Relaxed crystal structures

BaHfSe3 (P-1), relaxed in r2SCAN+rVV10:
{"group": "P-1", "cell": {"a": 6.475, "b": 7.171, "c": 7.162, "alpha": 60.03, "beta": 80.44, "gamma": 89.01}, "sites": [["Ba", "2i", 0.2334, 0.6599, 0.6715], ["Hf", "1a", 0, 0, 0], ["Hf", "1d", 0.5, 0, 0], ["Se", "2i", 0.2118, 0.148, 0.1935], ["Se", "2i", 0.2265, 0.6579, 0.1565], ["Se", "2i", 0.3099, 0.188, 0.6546]]}

NaCuHf2Se5 (Cmcm), relaxed in r2SCAN+rVV10:
{"group": "Cmcm", "cell": {"a": 3.777, "b": 13.504, "c": 16.207}, "sites": [["Na", "4c", 0, 0.0304, 0.25], ["Cu", "4c", 0, 0.319, 0.25], ["Hf", "8f", 0, 0.2113, 0.5986], ["Se", "4c", 0, 0.7044, 0.25], ["Se", "8f", 0, 0.1555, 0.0593], ["Se", "8f", 0, 0.4226, 0.1298]]}

TlCuHf2Se5 (Cmcm), relaxed in r2SCAN+rVV10:
{"group": "Cmcm", "cell": {"a": 3.79, "b": 14.433, "c": 16.141}, "sites": [["Tl", "4c", 0, 0.0418, 0.25], ["Cu", "4c", 0, 0.3335, 0.25], ["Hf", "8f", 0, 0.2064, 0.597], ["Se", "4c", 0, 0.7255, 0.25], ["Se", "8f", 0, 0.1655, 0.0642], ["Se", "8f", 0, 0.4203, 0.122]]}
